Relaxed surfaces of Ca3Ru2O7 (Cmc21)

Miller indices refer to the conventional cell with roughly a = 19.5 Å, b = 5.4 Å, c = 5.6 Å. A slab's termination, or an adsorbate's site, needn't be the most stable one. Unless it was free, the lattice is the bulk crystal's, which may come from another functional.

A (100) slab with CaRu2O7 beyond the crystal's formula (Ca22O56Ru16, net moment 36 μB), relaxed in r2SCAN:
94
Lattice="7.724 0 0 0.2465 7.72 0 0 0 32.477" pbc="T T F"
O 7.041 0.739 7.541
O 3.055 0.964 7.503
O 3.687 5.037 7.555
O 6.746 5.307 7.578
Ca 5.361 3.432 7.736
Ca 1.478 7.249 7.661
Ca 5.349 7.118 7.756
O 5.086 1.641 9.143
O 7.425 3.115 9.085
O 1.367 5.562 9.161
Ru 3.158 1.19 9.361
Ru 7.005 1.214 9.388
Ru 3.264 5.049 9.374
Ru 7.181 5.042 9.4
O 3.81 6.961 9.405
O 1.224 0.784 9.691
O 2.891 3.137 9.675
O 5.226 4.647 9.804
O 6.808 7.001 9.822
O 6.848 1.64 11.342
Ca 1.169 2.871 11.264
Ca 4.901 2.948 11.348
O 7.589 4.789 11.349
Ca 1.152 6.807 11.325
O 3.528 1.028 11.355
O 3.002 5.364 11.37
Ca 5.051 6.707 11.385
O 1.228 0.806 12.949
O 5.21 4.671 12.949
O 6.84 6.993 12.941
O 2.817 3.124 12.976
Ru 3.153 1.19 13.291
Ru 7.023 1.199 13.275
Ru 3.266 5.036 13.301
Ru 7.154 5.041 13.284
O 5.083 1.557 13.605
O 7.436 3.102 13.633
O 1.343 5.403 13.638
O 3.711 6.958 13.587
Ca 1.527 3.295 15.047
Ca 5.349 3.356 15.04
Ca 1.592 7.211 15.045
Ca 5.51 7.163 15.034
O 7.186 0.834 15.236
O 6.79 5.242 15.239
O 2.804 1.353 15.25
O 3.462 4.695 15.256
O 5.305 2.758 17.23
O 0.927 3.311 17.227
O 1.592 6.621 17.239
O 4.936 7.156 17.239
Ca 3.401 1.353 17.439
Ca 7.198 1.418 17.428
Ca 7.381 5.248 17.434
Ca 3.478 5.283 17.449
O 1.58 1.171 18.84
O 7.201 7.334 18.848
O 3.208 3.487 18.89
O 5.58 5.03 18.874
Ru 1.272 3.104 19.178
Ru 5.151 3.113 19.188
Ru 1.404 6.99 19.195
Ru 5.287 6.982 19.204
O 4.707 1.202 19.531
O 7.073 2.714 19.506
O 0.971 5.059 19.529
O 3.347 6.615 19.535
O 1.595 2.83 21.108
O 5 3.495 21.123
Ca 3.001 4.835 21.093
Ca 6.964 4.804 21.13
O 5.719 6.792 21.138
O 1.167 7.432 21.13
Ca 2.978 0.936 21.154
Ca 6.768 1.076 21.216
O 0.949 5.076 22.675
O 3.352 6.581 22.657
O 4.684 1.198 22.788
O 7.089 2.79 22.803
Ru 1.287 3.102 23.105
Ru 5.151 3.118 23.118
O 3.216 3.587 23.074
Ru 1.406 7.017 23.079
Ru 5.299 6.963 23.091
O 1.74 1.189 23.318
O 5.664 5.031 23.337
O 7.212 7.322 23.393
Ca 3.422 5.119 24.723
Ca 7.463 5.249 24.743
Ca 3.429 1.246 24.818
O 1.289 3.525 24.924
O 1.658 6.574 24.901
O 4.824 7.014 24.938
O 4.921 3.023 24.976

A (100) slab with CaO3 beyond the crystal's formula (Ca16O38Ru10, net moment 20 μB), relaxed in r2SCAN:
64
Lattice="7.724 0 0 0.2465 7.72 0 0 0 29.2952" pbc="T T F"
O 5.515 2.356 7.519
O 0.811 1.723 7.925
Ru 6.809 1.3 8.037
O 6.862 7.251 8.332
Ca 4.675 3.031 9.67
O 3.633 0.972 9.841
O 7.536 4.799 9.835
O 3.143 5.349 9.76
Ca 1.135 6.674 9.782
Ca 5.101 6.735 9.833
O 6.616 1.824 9.864
Ca 1.04 2.9 9.905
O 1.208 0.792 11.214
O 2.826 3.11 11.318
O 5.225 4.579 11.319
O 6.816 6.973 11.345
Ru 3.187 1.155 11.665
Ru 7.008 1.177 11.712
Ru 3.299 5.043 11.656
Ru 7.164 5.02 11.678
O 1.376 5.456 11.992
O 3.773 6.934 12.006
O 7.484 3.076 12.09
O 5.091 1.483 12.179
Ca 5.396 3.337 13.446
Ca 1.606 7.208 13.435
Ca 1.545 3.318 13.458
Ca 5.55 7.143 13.456
O 2.746 1.362 13.609
O 3.479 4.676 13.602
O 6.837 5.219 13.642
O 7.235 0.797 13.661
O 5.327 2.694 15.642
O 4.892 7.15 15.612
O 0.962 3.332 15.675
O 1.623 6.624 15.666
Ca 3.414 1.336 15.815
Ca 7.253 1.412 15.823
Ca 3.469 5.276 15.819
Ca 7.405 5.274 15.854
O 5.524 5.003 17.11
O 1.638 1.182 17.23
O 7.194 7.342 17.173
O 3.215 3.518 17.269
Ru 1.3 3.097 17.611
Ru 5.154 3.097 17.585
Ru 5.271 6.91 17.559
Ru 1.402 6.999 17.636
O 7.09 2.666 17.95
O 4.69 1.132 17.962
O 0.917 5.059 17.99
O 3.343 6.58 18.037
Ca 6.659 0.925 19.41
O 5.009 3.472 19.433
Ca 3.073 4.741 19.417
O 5.884 6.49 19.393
O 1.167 7.476 19.436
Ca 2.933 0.98 19.514
O 1.597 2.926 19.504
Ca 7.072 4.547 19.617
O 4.902 0.647 20.975
Ru 5.148 6.553 21.183
O 3.476 6.003 21.284
O 6.459 5.521 21.721
